Relaxed point defects in V5Fe2Mn4 (I4/mmm)

Each is one defect in a periodic cell, named by the atoms that it adds and removes. Nearby atoms may have rearranged, and its site needn't be the most stable one. Unless it was free, the lattice is the bulk crystal's, which may come from another functional.

One V vacancy (Fe20Mn40V49, net moment 44.1 μB), relaxed in r2SCAN:
109
Lattice="8.9071 2.969 0 2.969 -8.9071 0 16.3296 19.2986 -16.1533" pbc="T T T"
V 25.238 13.359 -16.15
V 25.238 19.3 -16.15
V 19.297 13.36 -16.15
V 22.26 13.357 -16.147
V 19.295 16.337 -16.147
V 22.268 16.33 -16.149
V 25.241 16.323 -16.147
V 19.298 19.3 -16.15
V 22.275 19.303 -16.147
Mn 23.752 11.876 -14.67
Mn 17.814 14.845 -14.671
Mn 20.779 14.85 -14.668
Mn 23.748 14.841 -14.668
Mn 20.788 17.819 -14.668
Mn 23.757 17.81 -14.668
Mn 17.859 8.949 -14.626
Mn 17.857 11.831 -14.626
Mn 20.738 11.834 -14.626
Mn 17.772 17.86 -14.625
V 16.34 7.424 -13.171
V 16.315 10.389 -13.173
V 22.282 10.395 -13.173
V 16.33 13.35 -13.171
V 19.296 13.375 -13.173
V 22.257 13.36 -13.171
V 16.332 16.315 -13.173
V 19.298 16.34 -13.171
V 22.268 16.33 -13.172
Mn 17.865 8.955 -11.755
Mn 20.735 8.958 -11.755
Mn 17.861 11.825 -11.755
Mn 20.732 11.828 -11.755
Mn 14.849 5.942 -11.713
Mn 14.844 8.907 -11.709
Mn 14.84 11.871 -11.713
Mn 14.849 14.84 -11.713
Mn 17.814 14.845 -11.709
Mn 20.779 14.85 -11.713
V 13.355 4.461 -10.195
V 16.329 4.454 -10.193
V 13.357 7.424 -10.191
V 16.336 7.428 -10.195
V 19.3 7.426 -10.191
V 13.353 10.387 -10.195
V 16.332 10.39 -10.191
V 19.298 10.392 -10.156
V 16.334 13.353 -10.195
V 19.297 13.357 -10.191
Fe 11.876 2.969 -8.802
Fe 14.84 2.97 -8.803
Fe 11.882 5.934 -8.796
Fe 14.846 5.943 -8.804
Fe 17.818 5.936 -8.804
Fe 11.88 8.913 -8.795
Fe 14.845 8.907 -8.802
Fe 17.809 8.901 -8.796
Fe 14.843 11.871 -8.803
Fe 17.808 11.88 -8.796
Fe 10.39 1.485 -7.36
Fe 13.36 1.486 -7.359
Fe 10.393 4.452 -7.359
Fe 13.362 4.453 -7.36
Fe 16.329 4.453 -7.363
Fe 10.392 7.423 -7.352
Fe 13.362 7.423 -7.359
Fe 16.328 7.421 -7.36
Fe 13.361 10.393 -7.359
Fe 16.328 10.391 -7.359
V 8.907 -0.001 -5.969
V 11.876 -0.001 -5.966
V 8.908 2.968 -5.972
V 11.876 2.969 -5.968
V 14.845 2.969 -5.968
V 8.907 5.937 -5.967
V 11.877 5.938 -5.966
V 14.846 5.938 -5.969
V 11.876 8.907 -5.964
V 14.845 8.907 -5.967
Mn 7.423 -1.485 -4.441
Mn 10.392 -1.485 -4.442
Mn 13.36 -1.484 -4.439
Mn 7.423 1.484 -4.447
Mn 10.393 1.485 -4.445
Mn 13.361 1.485 -4.441
Mn 7.422 4.454 -4.445
Mn 10.392 4.454 -4.445
Mn 13.361 4.453 -4.442
Mn 13.36 7.422 -4.441
V 5.938 -2.969 -2.977
V 8.907 -2.97 -2.979
V 11.876 -2.968 -2.981
V 5.939 -0.001 -2.979
V 8.908 -0.001 -2.981
V 11.877 0.001 -2.978
V 5.937 2.968 -2.981
V 8.907 2.969 -2.99
V 11.877 2.969 -2.981
V 11.876 5.938 -2.979
Mn 4.45 -4.452 -1.476
Mn 7.422 -4.457 -1.477
Mn 10.39 -4.453 -1.483
Mn 4.455 -1.48 -1.477
Mn 7.427 -1.486 -1.477
Mn 10.392 -1.484 -1.477
Mn 4.454 1.484 -1.477
Mn 7.422 1.483 -1.484
Mn 10.394 1.484 -1.484
Mn 10.392 4.456 -1.484
V 8.907 2.969 -0.018

One Mn vacancy (Fe20Mn39V50, net moment 39.8 μB), relaxed in r2SCAN:
109
Lattice="8.9071 2.969 0 2.969 -8.9071 0 16.3296 19.2986 -16.1533" pbc="T T T"
Mn 17.814 8.907 -14.674
Mn 17.812 11.876 -14.673
Mn 20.783 11.877 -14.675
Mn 23.753 11.875 -14.672
Mn 17.814 14.845 -14.674
Mn 20.783 14.846 -14.665
Mn 23.752 14.846 -14.673
Mn 17.813 17.816 -14.673
Mn 20.783 17.814 -14.673
Mn 23.754 17.815 -14.672
V 16.329 7.424 -13.175
V 16.33 10.393 -13.175
V 19.299 10.391 -13.175
V 22.268 10.392 -13.174
V 16.329 13.361 -13.174
V 19.298 13.361 -13.174
V 22.268 13.362 -13.174
V 16.329 16.329 -13.175
V 19.299 16.33 -13.175
V 22.267 16.33 -13.173
Mn 14.845 5.939 -11.708
Mn 14.845 8.908 -11.707
Mn 17.814 8.907 -11.711
Mn 20.783 8.908 -11.71
Mn 14.844 11.876 -11.708
Mn 17.813 11.877 -11.71
Mn 20.783 11.878 -11.711
Mn 14.846 14.844 -11.706
Mn 17.814 14.846 -11.709
Mn 20.782 14.847 -11.703
V 13.361 4.456 -10.182
V 16.329 4.454 -10.181
V 13.361 7.424 -10.183
V 16.331 7.423 -10.182
V 19.299 7.423 -10.183
V 13.359 10.393 -10.182
V 16.329 10.392 -10.183
V 19.299 10.392 -10.185
V 16.329 13.36 -10.182
V 19.298 13.362 -10.182
Fe 11.875 2.969 -8.788
Fe 14.84 2.972 -8.787
Fe 11.878 5.939 -8.794
Fe 14.848 5.943 -8.786
Fe 17.819 5.935 -8.786
Fe 11.875 8.909 -8.794
Fe 14.845 8.907 -8.788
Fe 17.815 8.905 -8.795
Fe 14.842 11.872 -8.786
Fe 17.812 11.875 -8.794
Fe 16.33 4.453 -7.353
Fe 10.404 1.47 -7.345
Fe 13.361 1.478 -7.348
Fe 10.391 4.46 -7.348
Fe 13.348 4.468 -7.345
Fe 10.392 7.423 -7.345
Fe 13.355 7.423 -7.348
Fe 16.344 7.435 -7.345
Fe 13.347 10.379 -7.345
Fe 16.336 10.392 -7.348
V 8.903 -0.006 -5.962
V 11.894 -0.019 -5.952
V 8.913 2.964 -5.962
V 11.876 2.969 -5.963
V 14.839 2.973 -5.962
V 14.85 5.943 -5.962
V 8.926 5.955 -5.951
V 11.859 5.957 -5.951
V 11.858 8.89 -5.951
V 14.846 8.907 -5.962
Mn 10.357 -1.49 -4.45
Mn 10.396 4.419 -4.45
Mn 7.403 -1.492 -4.442
Mn 7.423 1.484 -4.44
Mn 10.399 1.464 -4.443
Mn 13.356 1.519 -4.45
Mn 7.443 4.46 -4.443
Mn 13.354 4.474 -4.442
Mn 13.396 7.427 -4.45
V 5.907 -3.001 -3.017
V 8.907 -2.97 -2.986
V 11.908 -2.938 -3.017
V 5.935 -0.003 -2.985
V 8.909 -0.003 -2.985
V 11.908 -0.033 -3.018
V 5.936 2.971 -2.985
V 8.91 2.971 -2.985
V 11.876 2.968 -2.985
V 11.845 5.969 -3.017
Mn 4.454 -4.454 -1.459
Mn 7.414 -4.454 -1.495
Mn 10.396 -4.449 -1.492
Mn 4.454 -1.494 -1.495
Mn 7.418 -1.49 -1.492
Mn 10.4 -1.484 -1.495
Mn 4.448 1.488 -1.492
Mn 7.422 1.484 -1.483
Mn 10.397 1.48 -1.492
Mn 10.391 4.462 -1.496
V 2.97 -5.939 -0.011
V 5.939 -5.937 -0.011
V 8.906 -5.937 -0.008
V 2.968 -2.971 -0.011
V 5.937 -2.968 -0.01
V 8.907 -2.969 -0.009
V 2.969 0 -0.009
V 5.937 -0.001 -0.008
V 8.907 -0.001 -0.008
V 8.908 2.969 -0.009

One Fe vacancy (Fe19Mn40V50, net moment 39.5 μB), relaxed in r2SCAN:
109
Lattice="8.9071 2.969 0 2.969 -8.9071 0 16.3296 19.2986 -16.1533" pbc="T T T"
Mn 17.814 8.907 -14.67
Mn 17.814 11.876 -14.669
Mn 20.783 11.877 -14.67
Mn 23.752 11.876 -14.667
Mn 17.814 14.845 -14.668
Mn 20.782 14.846 -14.664
Mn 23.752 14.844 -14.668
Mn 17.814 17.815 -14.669
Mn 20.784 17.816 -14.668
Mn 23.753 17.813 -14.667
V 16.329 7.423 -13.17
V 16.328 10.392 -13.167
V 19.299 10.392 -13.166
V 22.268 10.392 -13.166
V 16.329 13.361 -13.17
V 19.298 13.362 -13.167
V 22.267 13.362 -13.17
V 16.33 16.329 -13.167
V 19.299 16.331 -13.17
V 22.267 16.33 -13.168
Mn 14.848 5.943 -11.702
Mn 14.845 8.907 -11.703
Mn 17.813 8.905 -11.707
Mn 20.786 8.907 -11.706
Mn 14.842 11.872 -11.702
Mn 17.811 11.877 -11.706
Mn 20.784 11.88 -11.707
Mn 14.849 14.842 -11.702
Mn 17.814 14.846 -11.704
Mn 20.778 14.849 -11.7
V 13.356 4.46 -10.181
V 16.329 4.454 -10.184
V 13.356 7.423 -10.171
V 16.335 7.428 -10.181
V 19.299 7.428 -10.171
V 13.354 10.388 -10.181
V 16.334 10.392 -10.171
V 19.298 10.392 -10.173
V 16.334 13.356 -10.181
V 19.298 13.357 -10.171
Fe 11.876 2.97 -8.796
Fe 14.842 2.971 -8.794
Fe 14.846 5.942 -8.794
Fe 17.817 5.937 -8.794
Fe 11.847 5.967 -8.754
Fe 11.848 8.879 -8.755
Fe 14.845 8.907 -8.796
Fe 17.842 8.935 -8.755
Fe 17.842 11.848 -8.755
Fe 14.844 11.873 -8.794
Fe 10.394 1.481 -7.357
Fe 13.359 4.457 -7.357
Fe 16.33 4.454 -7.356
Fe 16.334 7.425 -7.357
Fe 13.357 10.39 -7.357
Fe 13.36 1.508 -7.345
Fe 10.393 4.43 -7.345
Fe 13.384 7.423 -7.345
Fe 16.307 10.391 -7.345
V 8.903 -0.003 -5.969
V 11.892 -0.019 -6.003
V 8.909 2.964 -5.969
V 11.876 2.968 -5.969
V 14.843 2.973 -5.969
V 14.85 5.94 -5.968
V 8.926 5.953 -6.002
V 11.861 5.954 -6.002
V 11.859 8.891 -6.003
V 14.846 8.906 -5.969
Mn 7.415 -1.494 -4.453
Mn 10.399 -1.485 -4.452
Mn 10.4 1.476 -4.453
Mn 13.361 1.477 -4.452
Mn 7.431 4.461 -4.453
Mn 10.391 4.46 -4.452
Mn 13.353 4.461 -4.453
Mn 13.354 7.421 -4.452
Mn 13.361 -1.485 -4.436
Mn 7.423 1.484 -4.445
V 5.937 -2.969 -2.988
V 8.907 -2.97 -2.989
V 11.877 -2.97 -2.989
V 5.937 -0.001 -2.989
V 8.908 -0.001 -2.988
V 11.876 -0.002 -2.989
V 5.938 2.969 -2.988
V 8.908 2.969 -2.989
V 11.876 2.968 -2.989
V 11.877 5.938 -2.989
Mn 4.453 -4.454 -1.483
Mn 7.423 -4.454 -1.487
Mn 10.391 -4.454 -1.488
Mn 4.453 -1.485 -1.487
Mn 7.423 -1.485 -1.487
Mn 10.392 -1.485 -1.487
Mn 4.454 1.484 -1.487
Mn 7.423 1.484 -1.488
Mn 10.391 1.484 -1.488
Mn 10.392 4.453 -1.488
V 2.969 -5.938 -0.001
V 5.939 -5.938 -0.003
V 8.908 -5.938 -0.002
V 2.969 -2.969 -0.003
V 5.938 -2.969 -0.001
V 8.907 -2.969 -0.003
V 2.969 0 -0.001
V 5.937 0 -0.004
V 8.906 -0.001 -0.002
V 8.907 2.968 -0.003
